Relaxed point defects in CdZn3O4 (Cmcm)

Each is one defect in a periodic cell, named by the atoms that it adds and removes. Nearby atoms may have rearranged, and its site needn't be the most stable one. Unless it was free, the lattice is the bulk crystal's, which may come from another functional.

One interstitial O atom (Cd8O33Zn24, charge -1, atomic moments summing to 0.9 μB), loosely relaxed in r2SCAN:
65
Lattice="-7.772 0 6.6796 -7.772 0 -6.6796 0 -8.2194 6.6796" pbc="T T T"
Zn -7.729 -1.483 -5.138
O -9.184 -0.062 -4.887
O -6.293 -0.041 -4.897
O -7.729 -2.675 -3.554
Cd -7.727 -1.488 -1.743
O -7.753 -5.459 -0.148
O -11.497 -1.484 -0.137
O -3.975 -1.487 -0.133
Zn -9.144 -4.028 0.007
Zn -6.345 -4.046 0.001
Zn -2.358 -0.274 0.043
Zn -13.096 -0.243 0.047
O -7.734 -2.61 0.113
O -10.166 -4.265 1.649
Cd -11.809 -2.658 1.643
Cd -7.75 -6.608 1.66
Zn -11.533 -5.733 1.685
Zn -3.938 -5.732 1.691
O -13.102 -4.498 1.68
O -2.406 -4.447 1.682
O -5.341 -4.297 1.654
Cd -3.757 -2.655 1.662
Zn -7.736 -1.498 1.701
O -9.192 -0.129 1.688
O -6.277 -0.126 1.687
O -7.736 -2.679 3.246
O -11.624 -6.823 3.269
O -3.838 -6.824 3.272
Zn -14.123 -4.131 3.301
Zn -9.183 -4.088 3.33
Zn -6.312 -4.106 3.342
Zn -1.362 -4.109 3.294
Zn -10.211 -0.029 3.349
Zn -10.212 -8.203 3.412
Zn -5.27 -8.187 3.409
O -11.654 -1.437 3.426
O -3.848 -1.435 3.439
Zn -5.267 -0.011 3.354
O -7.755 -5.47 3.49
O -5.218 -4.061 4.949
O -10.269 -4.039 4.943
Zn -7.746 -6.613 5.036
O -13.166 -3.914 4.984
O -2.314 -3.901 4.982
Zn -11.653 -2.601 4.972
Zn -3.84 -2.61 4.979
O -9.192 -7.989 5.073
O -6.277 -7.971 5.079
Cd -11.799 -5.696 5.081
Cd -3.658 -5.698 5.085
Cd -7.715 -1.53 5.07
O -7.759 -5.329 6.539
Zn -9.283 -4.076 6.636
Zn -6.225 -4.103 6.633
Zn -10.223 -8.216 6.718
Zn -5.239 -8.205 6.72
O -11.724 -6.913 6.842
O -3.717 -6.923 6.842
O -8.995 -2.157 6.834
O -6.435 -2.179 6.865
Cd -7.735 -6.634 8.295
O -7.755 -5.534 10.134
O -9.227 -8.01 11.688
O -6.242 -7.991 11.698
Zn -7.746 -6.679 11.699

One interstitial Cd atom (Cd9O32Zn24, charge +2), relaxed in r2SCAN:
65
Lattice="-7.772 0 6.6796 -7.772 0 -6.6796 0 -8.2194 6.6796" pbc="T T T"
Zn -7.736 -1.508 -5.009
O -9.347 -0.346 -5.009
O -6.141 -0.321 -5.012
O -7.723 -2.659 -3.445
Zn -5.194 -0.182 -3.265
Zn -10.274 -0.18 -3.245
Cd -7.721 -1.457 -1.672
O -11.504 -1.487 -0.135
O -3.958 -1.492 -0.147
Zn -12.965 -0.187 -0.078
Zn -2.5 -0.186 -0.095
Zn -9.131 -4.018 -0.033
Zn -6.311 -3.997 -0.032
O -7.724 -5.569 0.054
O -7.728 -2.656 0.126
Cd -9.14 -6.421 1.668
Cd -6.283 -6.395 1.661
Zn -11.867 -5.692 1.664
Zn -3.564 -5.681 1.668
O -10.132 -4.39 1.665
O -5.308 -4.365 1.666
O -13.15 -4.266 1.666
O -2.286 -4.257 1.663
Cd -11.616 -2.636 1.667
Cd -3.8 -2.615 1.667
Zn -7.734 -1.479 1.671
O -9.195 -0.132 1.67
O -6.262 -0.139 1.669
O -11.56 -6.846 3.184
O -3.896 -6.844 3.179
O -7.727 -2.656 3.215
O -7.721 -5.566 3.276
Zn -14.118 -4.091 3.358
Zn -1.328 -4.091 3.366
Zn -9.133 -4.016 3.363
Zn -6.308 -3.997 3.364
O -11.508 -1.486 3.469
O -3.956 -1.491 3.48
Zn -7.724 -6.641 4.921
O -9.214 -7.998 4.998
O -6.235 -7.994 4.993
Cd -11.619 -5.698 5.01
Cd -3.845 -5.697 5.008
O -13.089 -3.989 5.005
O -10.139 -3.989 5.001
O -5.314 -3.987 5.008
O -2.364 -3.989 5.008
Zn -11.614 -2.654 4.999
Zn -3.838 -2.653 5.013
Cd -7.717 -1.455 5.012
O -7.723 -5.527 6.499
Zn -9.099 -4.091 6.639
Zn -10.177 -8.209 6.684
Zn -5.283 -8.217 6.682
Zn -6.346 -4.088 6.652
O -3.788 -6.851 6.83
O -11.673 -6.844 6.838
O -7.723 -2.658 6.784
Cd -7.722 -6.643 8.344
Zn -10.177 -8.213 10.015
Zn -5.281 -8.216 10.013
O -7.725 -5.528 10.188
O -9.214 -8 11.7
O -6.233 -7.991 11.703
Zn -7.725 -6.639 11.766

One interstitial Zn atom (Cd8O32Zn25, charge +2), relaxed in r2SCAN:
65
Lattice="-7.772 0 6.6796 -7.772 0 -6.6796 0 -8.2194 6.6796" pbc="T T T"
Zn -7.751 -1.536 -4.951
O -9.253 -0.208 -5.014
O -6.322 -0.151 -4.963
O -7.749 -2.684 -3.398
Zn -10.272 -0.033 -3.382
Zn -5.313 -0.02 -3.302
Cd -7.881 -1.394 -1.69
O -7.555 -5.523 -0.186
O -3.984 -1.484 -0.106
O -11.631 -1.449 -0.086
Zn -9.112 -4.12 -0.031
Zn -2.552 -0.087 0.034
Zn -10.298 -0.01 0.036
Zn -5.328 0.001 0.034
Zn -6.323 -3.762 0.119
O -7.834 -2.586 0.113
Zn -13.099 -0.207 0.091
O -10.102 -4.35 1.636
Cd -7.81 -6.679 1.663
Zn -11.642 -5.678 1.689
Zn -3.883 -5.636 1.662
O -13.108 -4.318 1.718
O -5.342 -4.259 1.691
O -2.387 -4.292 1.656
Cd -11.6 -2.665 1.707
Cd -3.842 -2.58 1.739
Zn -7.788 -1.446 1.693
O -9.294 -0.133 1.676
O -6.309 -0.119 1.717
O -3.904 -6.82 3.185
O -7.667 -2.611 3.219
O -11.651 -6.776 3.283
Zn -1.405 -4.089 3.335
Zn -9.085 -3.98 3.256
Zn -10.326 -0.06 3.329
O -7.764 -5.475 3.441
Zn -14.108 -4.098 3.372
Zn -6.31 -4.088 3.377
O -11.722 -1.482 3.495
O -3.915 -1.395 3.528
O -6.322 -8.018 5.036
O -9.346 -7.828 5.03
Zn -7.668 -6.589 5.01
Cd -10.696 -5.805 4.954
Cd -3.882 -5.668 5.013
O -2.381 -3.964 5.019
O -5.326 -3.948 5.042
O -10.022 -3.77 4.999
Zn -11.67 -2.662 5.036
Zn -3.858 -2.611 5.03
Cd -7.759 -1.473 5.024
O -13.098 -4.139 5.094
Zn -13.427 -6.006 5.645
O -7.772 -5.459 6.56
O -11.829 -6.711 6.683
Zn -6.301 -4.1 6.718
Zn -9.092 -3.97 6.739
O -3.886 -6.835 6.821
O -7.647 -2.618 6.821
Cd -7.791 -6.652 8.338
Zn -5.303 -8.177 10.05
O -7.773 -5.509 10.161
Zn -8.119 -6.654 11.641
O -9.339 -8.112 11.702
O -6.279 -7.839 11.766

O in place of one Cd atom (Cd7O33Zn24, charge -2), loosely relaxed in r2SCAN:
64
Lattice="-7.772 0 6.6796 -7.772 0 -6.6796 0 -8.2194 6.6796" pbc="T T T"
Zn -7.777 -1.526 -5.048
O -7.775 -2.751 -3.491
Cd -7.755 -1.588 -1.694
O -3.908 -1.399 -0.182
O -7.772 -5.487 -0.1
O -11.651 -1.414 -0.15
Zn -9.176 -4.165 0.048
Zn -6.368 -4.164 0.045
Zn -10.267 -0.038 0.03
Zn -5.292 -0.023 0.002
O -7.774 -2.689 0.138
Zn -11.634 -5.597 1.646
Zn -3.903 -5.58 1.626
O -13.226 -4.372 1.632
O -2.296 -4.377 1.627
O -10.341 -4.099 1.617
O -5.16 -4.056 1.573
O -1.732 -0.655 1.646
O -13.853 -0.618 1.634
Cd -12.001 -2.465 1.698
Cd -3.513 -2.458 1.656
Zn -7.774 -1.54 1.669
O -9.247 -0.173 1.699
O -6.308 -0.163 1.676
O -6.871 -5.932 3.125
O -11.616 -6.777 3.189
O -3.915 -6.742 3.181
Zn -9.23 -4.121 3.216
Zn -6.234 -4.074 3.204
O -7.751 -2.795 3.185
Zn -10.172 -8.175 3.312
Zn -5.462 -8.023 3.262
O -8.404 -5.929 3.283
Zn -14.158 -4.167 3.345
Zn -1.388 -4.174 3.352
O -3.9 -1.385 3.491
O -11.704 -1.336 3.494
O -10.186 -3.906 4.944
Cd -7.774 -1.51 4.941
O -9.273 -8.143 5.044
O -6.315 -8.089 5.036
Zn -7.805 -6.769 4.976
Cd -11.647 -5.62 5.001
Cd -3.916 -5.613 5.008
O -13.141 -3.945 4.991
O -5.349 -3.886 4.967
O -2.398 -3.948 4.998
Zn -11.697 -2.555 4.97
Zn -3.836 -2.561 5.003
O -7.767 -5.552 6.462
Zn -9.168 -4.119 6.592
Zn -6.373 -4.114 6.604
Zn -13.106 -8.217 6.664
Zn -2.447 -8.214 6.666
O -7.774 -2.713 6.719
O -11.671 -6.804 6.794
O -3.871 -6.798 6.798
Cd -7.783 -6.683 8.302
Zn -10.312 -8.195 10.021
Zn -5.262 -8.204 10.003
O -7.769 -5.601 10.143
O -9.246 -8.031 11.666
O -6.298 -8.03 11.657
Zn -7.769 -6.658 11.796

O in place of one Cd atom (Cd7O33Zn24, charge -1, atomic moments summing to 0.9 μB), loosely relaxed in r2SCAN:
64
Lattice="-7.772 0 6.6796 -7.772 0 -6.6796 0 -8.2194 6.6796" pbc="T T T"
Zn -7.77 -1.533 -5.058
O -7.767 -2.758 -3.509
Zn -10.236 -0.027 -3.377
Cd -7.763 -1.639 -1.695
O -11.646 -1.408 -0.176
O -3.92 -1.397 -0.183
O -7.768 -5.513 -0.015
Zn -9.168 -4.17 0.049
Zn -6.368 -4.17 0.048
Zn -10.267 -0.033 0.012
Zn -5.292 -0.013 0.001
O -7.768 -2.694 0.159
Zn -3.877 -5.612 1.648
O -13.239 -4.403 1.62
O -2.284 -4.397 1.623
O -10.348 -4.111 1.61
O -5.158 -4.097 1.583
Cd -12.027 -2.496 1.643
Cd -3.495 -2.486 1.628
O -1.719 -0.652 1.646
O -13.84 -0.623 1.649
Zn -11.641 -5.617 1.653
Zn -7.776 -1.49 1.651
O -9.241 -0.138 1.671
O -6.319 -0.126 1.658
O -7.044 -5.782 3.142
O -11.616 -6.803 3.188
O -3.918 -6.79 3.189
Zn -9.333 -3.893 3.218
Zn -6.169 -3.858 3.191
O -7.761 -2.726 3.197
Zn -5.322 -8.214 3.298
O -8.394 -5.798 3.295
Zn -14.157 -4.177 3.337
Zn -1.382 -4.173 3.347
O -11.611 -1.411 3.469
O -3.962 -1.424 3.46
O -5.34 -3.93 4.946
O -9.269 -8.15 5.002
O -6.3 -8.112 4.994
Zn -7.798 -6.879 5.034
Cd -11.688 -5.634 4.995
Cd -3.853 -5.63 4.998
O -13.164 -3.946 4.995
O -10.207 -3.923 4.956
O -2.379 -3.935 5.001
Zn -11.721 -2.576 4.996
Zn -3.834 -2.575 4.995
Cd -7.765 -1.467 4.992
O -7.77 -5.569 6.407
Zn -9.167 -4.131 6.586
Zn -6.367 -4.133 6.587
Zn -13.095 -8.201 6.682
Zn -2.454 -8.211 6.676
O -7.766 -2.738 6.72
O -11.659 -6.804 6.797
O -3.876 -6.802 6.798
Cd -7.786 -6.635 8.303
Zn -10.26 -8.2 10.017
Zn -5.3 -8.198 10.001
O -7.772 -5.599 10.174
O -9.248 -8.009 11.682
O -6.289 -8.002 11.678
Zn -7.768 -6.639 11.835

O in place of one Zn atom (Cd8O33Zn23, charge -2), loosely relaxed in r2SCAN:
64
Lattice="-7.772 0 6.6796 -7.772 0 -6.6796 0 -8.2194 6.6796" pbc="T T T"
Zn -7.958 -1.655 -4.993
O -9.276 -0.176 -5.029
O -6.418 -0.318 -4.824
O -7.792 -2.678 -3.377
Zn -5.256 -0.044 -3.256
Cd -7.876 -1.473 -1.579
O -10.629 -1.912 -0.191
O -3.904 -1.431 -0.164
O -7.907 -5.425 -0.134
Zn -6.413 -4.133 0.035
Zn -9.325 -3.815 -0.002
Zn -10.331 -0.045 0.028
Zn -5.307 -0.011 -0.027
Zn -2.489 -0.011 -0.04
O -7.692 -2.651 0.206
O -13.334 -0.919 0.759
Cd -7.785 -6.701 1.567
Zn -11.62 -5.555 1.644
Cd -11.808 -2.435 1.561
O -6.305 -0.212 1.608
Zn -3.841 -5.662 1.707
O -13.167 -4.273 1.655
O -5.376 -4.344 1.7
O -10.207 -4.198 1.711
O -2.439 -4.18 1.672
Cd -3.964 -2.579 1.65
Zn -7.804 -1.55 1.797
O -9.232 -0.187 1.756
O -11.632 -6.769 3.135
O -3.89 -6.836 3.244
Zn -10.274 -8.186 3.329
Zn -14.139 -4.094 3.334
Zn -1.41 -4.131 3.301
O -7.763 -5.503 3.378
Zn -6.382 -4.06 3.367
Zn -9.189 -4.031 3.36
O -7.739 -2.61 3.415
Zn -10.198 -0.042 3.423
O -11.639 -1.435 3.502
O -3.926 -1.394 3.45
O -9.247 -7.987 4.944
Zn -7.822 -6.636 4.949
O -2.426 -4.096 4.917
O -6.326 -8 5.013
Cd -11.896 -5.815 5.047
Cd -3.98 -5.633 5.027
O -10.282 -4.054 4.958
O -13.19 -3.965 5.035
O -5.366 -3.833 5.045
Zn -11.655 -2.66 4.994
Zn -3.784 -2.579 4.967
Cd -7.312 -1.31 5.249
O -7.754 -5.507 6.513
Zn -9.302 -4.233 6.613
Zn -6.429 -4.03 6.698
O -3.903 -6.809 6.818
O -11.055 -6.537 6.823
O -7.937 -2.725 6.774
Cd -7.811 -6.733 8.275
Zn -5.305 -8.142 9.92
O -7.775 -5.502 10.033
O -6.225 -7.705 11.512
O -9.172 -8.038 11.739
Zn -7.795 -6.566 11.658

O in place of one Zn atom (Cd8O33Zn23, charge -4), loosely relaxed in r2SCAN:
64
Lattice="-7.772 0 6.6796 -7.772 0 -6.6796 0 -8.2194 6.6796" pbc="T T T"
Zn -7.721 -1.552 -5.01
O -9.299 -0.3 -5.01
O -6.389 -0.103 -5.018
O -7.657 -2.611 -3.403
Zn -10.216 -0.108 -3.284
Cd -7.802 -1.532 -1.452
O -7.791 -5.656 -0.161
O -11.911 -1.446 -0.181
O -3.895 -1.457 -0.118
Zn -2.439 -0.101 -0.057
Zn -6.24 -4.352 -0.016
Zn -9.033 -4.011 0.088
O -7.487 -2.894 0.065
Zn -10.29 -0.102 0.26
Cd -7.955 -6.708 1.675
Zn -3.584 -5.797 1.666
Zn -11.632 -5.732 1.668
O -10.062 -4.516 1.667
O -5.248 -4.533 1.671
O -13.049 -4.305 1.668
O -2.372 -4.054 1.668
Cd -11.506 -2.625 1.665
Cd -4.114 -2.644 1.665
O -9.735 -1.385 1.681
Zn -10.294 -0.099 3.078
O -11.528 -6.838 3.248
Zn -9.033 -3.977 3.235
O -4.058 -6.84 3.304
Zn -6.244 -4.331 3.35
Zn -1.315 -4.03 3.305
O -7.48 -2.869 3.263
Zn -5.427 -8.212 3.364
Zn -14.026 -4.055 3.374
O -7.796 -5.636 3.497
O -11.943 -1.473 3.512
O -3.898 -1.463 3.453
Cd -7.812 -1.534 4.802
Cd -3.598 -5.65 4.978
Cd -11.347 -5.648 5.026
O -12.977 -4.095 5.007
O -5.212 -4.085 5.012
O -10.046 -3.827 4.982
O -2.282 -3.839 5.03
Zn -11.652 -2.606 5
Zn -3.88 -2.604 5.021
O -9.32 -8.085 5.123
O -6.38 -8.025 5.072
Zn -7.855 -6.69 5.105
O -7.693 -5.426 6.547
Zn -13.195 -8.197 6.64
Zn -5.249 -8.195 6.633
Zn -6.259 -4.064 6.647
O -11.842 -6.816 6.706
Zn -9.088 -4.028 6.71
O -7.655 -2.614 6.745
O -3.756 -6.834 6.762
O -6.051 -8.115 8.343
O -9.723 -6.949 8.339
Cd -7.657 -6.761 8.347
Zn -5.252 -8.201 10.055
O -7.688 -5.424 10.146
O -9.324 -8.085 11.571
O -6.381 -8.032 11.615
Zn -7.856 -6.696 11.58

O in place of one Zn atom (Cd8O33Zn23, charge -1, atomic moments summing to 0.9 μB), loosely relaxed in r2SCAN:
64
Lattice="-7.772 0 6.6796 -7.772 0 -6.6796 0 -8.2194 6.6796" pbc="T T T"
Zn -8.047 -1.666 -5.024
O -9.29 -0.164 -5.034
O -6.369 -0.324 -4.855
O -7.764 -2.656 -3.423
Cd -7.859 -1.491 -1.603
O -7.874 -5.437 -0.168
O -10.719 -1.904 -0.157
O -3.913 -1.416 -0.149
Zn -2.513 -0.003 -0.06
Zn -6.395 -4.134 0.016
Zn -9.296 -3.861 -0.033
Zn -10.315 -0.049 0.006
Zn -5.318 0 0.008
O -7.702 -2.67 0.173
O -13.277 -0.745 0.844
Cd -8.043 -6.571 1.602
Zn -11.643 -5.586 1.648
O -13.117 -4.209 1.642
O -6.311 -0.215 1.642
Zn -3.837 -5.642 1.685
O -10.135 -4.31 1.698
O -5.371 -4.343 1.679
O -2.421 -4.17 1.674
Cd -3.969 -2.58 1.66
Cd -11.631 -2.525 1.651
Zn -7.806 -1.558 1.75
O -9.242 -0.206 1.738
O -11.658 -6.777 3.153
O -3.896 -6.814 3.229
Zn -10.293 -8.191 3.345
Zn -14.115 -4.078 3.319
Zn -1.375 -4.132 3.294
O -7.753 -2.664 3.336
O -7.744 -5.519 3.433
Zn -9.183 -4.062 3.387
Zn -6.356 -4.082 3.35
Zn -10.222 -0.019 3.386
Zn -5.246 -8.198 3.496
O -11.682 -1.419 3.496
O -3.92 -1.394 3.456
O -9.246 -8.01 4.946
O -2.403 -4.064 4.904
O -6.342 -8.006 5.044
Zn -7.833 -6.649 4.998
Cd -11.852 -5.766 5.044
Cd -3.941 -5.617 5.022
O -10.266 -4.009 4.98
O -13.175 -3.949 5.018
O -5.36 -3.847 5.03
Zn -11.665 -2.632 5.016
Zn -3.798 -2.584 4.964
Cd -7.484 -1.366 5.108
O -7.747 -5.502 6.545
Zn -9.276 -4.219 6.631
Zn -6.404 -4.051 6.682
O -3.914 -6.803 6.808
O -11.09 -6.565 6.817
O -7.881 -2.709 6.758
Cd -7.82 -6.746 8.3
Zn -5.321 -8.165 9.975
O -7.732 -5.497 10.046
O -6.249 -7.82 11.59
O -9.214 -8.016 11.71
Zn -7.755 -6.598 11.651

O in place of one Zn atom (Cd8O33Zn23, charge -3, atomic moments summing to 0.9 μB), relaxed in r2SCAN:
64
Lattice="-7.772 0 6.6796 -7.772 0 -6.6796 0 -8.2194 6.6796" pbc="T T T"
Zn -7.722 -1.572 -5.011
O -9.267 -0.29 -5.014
O -6.339 -0.158 -5.014
O -7.685 -2.631 -3.406
Zn -10.197 -0.091 -3.304
Zn -5.405 -0.001 -3.308
Cd -7.776 -1.543 -1.466
O -11.834 -1.438 -0.174
O -7.793 -5.653 -0.148
O -3.874 -1.459 -0.11
Zn -6.274 -4.303 -0.005
Zn -2.425 -0.092 -0.045
Zn -9.064 -4.056 0.053
O -7.561 -2.881 0.09
Zn -10.302 -0.056 0.146
Cd -7.872 -6.741 1.669
Zn -3.636 -5.807 1.668
Zn -11.635 -5.697 1.665
O -5.263 -4.528 1.667
O -10.115 -4.401 1.669
O -13.054 -4.276 1.668
O -2.377 -4.165 1.667
Cd -4.073 -2.666 1.666
Cd -11.486 -2.576 1.667
O -9.639 -1.182 1.671
O -11.522 -6.83 3.228
O -7.555 -2.872 3.248
Zn -10.309 -0.057 3.19
O -4.049 -6.822 3.311
Zn -6.274 -4.297 3.337
Zn -9.058 -4.047 3.28
Zn -1.332 -4.049 3.318
Zn -14.054 -4.069 3.354
O -3.874 -1.459 3.442
O -7.792 -5.65 3.485
O -11.84 -1.442 3.508
Cd -7.777 -1.542 4.809
Cd -11.442 -5.636 5.001
Cd -3.676 -5.636 5.01
O -13.024 -4.049 5.004
O -5.254 -4.046 5.01
O -10.085 -3.862 4.991
O -2.315 -3.863 5.02
Zn -11.656 -2.603 5.009
Zn -3.886 -2.6 5.006
O -9.289 -8.085 5.097
O -6.348 -8.038 5.07
Zn -7.824 -6.699 5.096
Zn -13.173 -8.217 6.641
O -7.707 -5.454 6.559
Zn -5.237 -8.205 6.653
O -11.818 -6.819 6.702
Zn -6.282 -4.068 6.661
Zn -9.106 -4.05 6.694
O -7.686 -2.632 6.744
O -3.751 -6.831 6.782
O -6.075 -8.166 8.344
O -9.733 -7.056 8.347
Cd -7.628 -6.76 8.347
Zn -5.237 -8.204 10.036
O -7.706 -5.454 10.136
O -9.289 -8.084 11.594
O -6.345 -8.038 11.621
Zn -7.823 -6.7 11.599

O in place of one Zn atom (Cd8O33Zn23, charge +1, atomic moments summing to 0.9 μB), loosely relaxed in r2SCAN:
64
Lattice="-7.772 0 6.6796 -7.772 0 -6.6796 0 -8.2194 6.6796" pbc="T T T"
Zn -7.763 -1.581 -5.017
O -9.241 -0.223 -5.013
O -6.308 -0.198 -5.016
O -7.762 -2.658 -3.396
Zn -10.213 -0.022 -3.335
Zn -5.33 -0.01 -3.34
Cd -7.769 -1.555 -1.547
O -7.783 -5.52 -0.128
O -11.682 -1.398 -0.109
O -3.88 -1.393 -0.116
Zn -9.275 -4.255 0.032
Zn -6.286 -4.258 0.027
Zn -13.104 -0.008 -0.013
Zn -2.436 -0.022 -0.014
O -7.769 -2.765 0.468
Cd -7.788 -6.75 1.668
Zn -11.759 -5.715 1.663
Zn -3.806 -5.688 1.668
O -13.161 -4.3 1.669
O -10.258 -4.333 1.666
O -5.311 -4.337 1.673
O -2.398 -4.272 1.668
Cd -11.687 -2.595 1.667
Cd -3.89 -2.579 1.667
O -7.746 -1.94 1.666
O -7.777 -2.766 2.864
O -11.553 -6.762 3.271
O -3.954 -6.774 3.256
Zn -9.281 -4.254 3.304
Zn -6.294 -4.253 3.315
Zn -14.147 -4.112 3.343
Zn -1.401 -4.09 3.337
O -11.683 -1.403 3.449
O -7.788 -5.521 3.465
O -3.882 -1.397 3.454
Cd -7.763 -1.556 4.877
O -9.23 -8.086 5.031
O -6.32 -8.069 5.02
Zn -7.783 -6.699 5.041
Cd -11.642 -5.539 5.016
Cd -3.867 -5.535 4.995
O -13.173 -3.863 5.041
O -5.401 -3.862 4.979
O -10.139 -3.835 4.977
O -2.365 -3.833 5.04
Zn -11.667 -2.518 5.011
Zn -3.894 -2.515 5.013
O -7.785 -5.508 6.546
Zn -5.239 -8.152 6.635
Zn -10.299 -8.179 6.653
O -3.778 -6.763 6.737
Zn -9.175 -4.095 6.679
Zn -6.377 -4.111 6.676
O -7.766 -2.66 6.725
O -11.732 -6.77 6.759
O -6.051 -8.045 8.341
Cd -7.778 -6.756 8.347
O -9.462 -8.12 8.35
Zn -10.298 -8.187 10.047
Zn -5.24 -8.156 10.046
O -7.787 -5.506 10.148
O -9.222 -8.085 11.663
O -6.318 -8.068 11.663
Zn -7.778 -6.695 11.654

Cd in place of one O atom (Cd9O31Zn24, charge +2), loosely relaxed in r2SCAN:
64
Lattice="-7.772 0 6.6796 -7.772 0 -6.6796 0 -8.2194 6.6796" pbc="T T T"
Zn -7.655 -1.472 -4.98
O -9.184 -0.188 -4.998
O -6.228 -0.108 -5.025
O -7.789 -2.741 -3.546
Zn -5.222 -0.006 -3.361
Zn -10.193 -0.044 -3.335
Cd -7.745 -1.654 -1.698
O -7.842 -5.582 -0.137
O -3.596 -1.62 -0.075
O -11.666 -1.43 -0.088
Zn -6.451 -4.179 0.002
Zn -9.238 -4.15 -0.003
Zn -10.164 -0.16 0.021
Zn -5.166 -0.105 -0.003
O -7.813 -2.75 0.137
Zn -11.632 -5.7 1.633
O -13.179 -4.384 1.611
O -2.512 -4.158 1.554
Cd -7.762 -6.65 1.726
Zn -3.944 -5.645 1.702
O -5.497 -4.419 1.706
O -10.179 -4.338 1.71
Cd -11.677 -2.667 1.674
Zn -7.785 -1.635 1.7
O -6.163 -0.381 1.658
O -9.152 -0.21 1.681
Cd -4.307 -2.578 1.809
O -11.597 -6.835 3.187
O -3.823 -6.81 3.217
Zn -1.462 -4.138 3.235
Zn -14.21 -4.18 3.266
O -7.787 -2.763 3.278
Zn -10.176 -0.014 3.321
Zn -6.421 -4.198 3.44
Zn -9.228 -4.144 3.419
O -11.609 -1.436 3.437
O -3.865 -1.429 3.525
O -7.814 -5.609 3.635
Cd -11.93 -5.673 4.93
Zn -11.805 -2.598 4.924
Cd -7.565 -1.427 4.938
O -6.192 -8.184 5.028
O -9.185 -8.143 5.017
Cd -3.891 -5.639 5.02
O -2.406 -3.958 4.962
O -13.259 -3.917 4.982
Zn -7.637 -6.866 5.084
O -10.248 -3.997 5.112
O -5.408 -3.952 5.092
Zn -3.868 -2.607 5.052
Cd -9.284 -5.491 6.576
Zn -12.967 -8.158 6.695
Zn -2.338 -8.149 6.679
Zn -6.472 -4.038 6.714
O -3.842 -6.887 6.778
O -11.417 -6.734 6.772
Zn -9.757 -2.842 6.763
O -7.834 -2.63 6.768
Cd -7.528 -6.795 8.148
Zn -5.241 -8.214 10.03
O -7.828 -5.608 9.975
Zn -7.793 -6.638 11.611
O -9.175 -8.08 11.668
O -6.186 -7.883 11.706

Cd in place of one O atom (Cd9O31Zn24, charge +4), relaxed in r2SCAN:
64
Lattice="-7.772 0 6.6796 -7.772 0 -6.6796 0 -8.2194 6.6796" pbc="T T T"
Zn -7.574 -1.595 -5.017
O -9.306 -0.397 -5.014
O -6.346 -0.085 -5.013
O -7.701 -2.718 -3.467
Cd -7.731 -1.564 -1.665
O -11.797 -1.364 -0.209
O -7.948 -5.553 -0.135
Zn -6.39 -4.354 -0.07
Zn -9.205 -4.056 -0.058
Zn -10.364 -0.011 -0.082
O -4.137 -1.387 0.089
O -7.578 -2.65 0.206
Cd -7.869 -6.714 1.668
Zn -3.908 -5.563 1.666
Zn -11.554 -5.48 1.669
O -5.456 -4.352 1.668
O -2.263 -4.403 1.665
O -13.096 -4.286 1.668
O -10.121 -3.952 1.668
Cd -11.859 -2.443 1.664
Cd -2.8 -2.323 1.666
Cd -5.732 -2.119 1.666
Zn -8.612 -1.927 1.663
O -9.418 -0.226 1.664
O -7.579 -2.645 3.123
O -11.516 -6.682 3.209
O -3.887 -6.733 3.228
O -4.132 -1.384 3.241
Zn -10.188 -8.132 3.336
Zn -5.342 -8.094 3.299
Zn -14.083 -4.17 3.332
Zn -6.391 -4.345 3.407
Zn -9.205 -4.054 3.396
Zn -1.313 -4.12 3.413
Zn -10.364 -0.007 3.409
O -7.946 -5.549 3.468
O -11.796 -1.362 3.538
Zn -4.016 -2.496 4.912
O -9.272 -8.127 5.006
O -6.37 -7.986 4.966
Zn -7.881 -6.705 5.017
Cd -3.74 -5.48 4.959
O -13.14 -3.958 5.026
O -5.366 -3.957 4.99
O -10.158 -3.7 5.04
O -2.382 -3.699 4.973
Cd -7.728 -1.561 4.993
Cd -11.513 -5.483 5.057
Zn -11.79 -2.497 5.096
Zn -5.075 -7.947 6.275
O -7.743 -5.579 6.561
Zn -9.085 -4.12 6.598
Zn -13.113 -8.096 6.713
Zn -2.418 -8.133 6.675
Zn -6.311 -4.168 6.682
O -11.657 -6.736 6.786
O -3.747 -6.684 6.806
O -7.703 -2.717 6.795
Cd -8.291 -6.575 8.345
O -7.745 -5.58 10.128
Zn -5.075 -7.945 10.414
O -9.276 -8.127 11.684
O -6.371 -7.982 11.725
Zn -7.885 -6.706 11.672
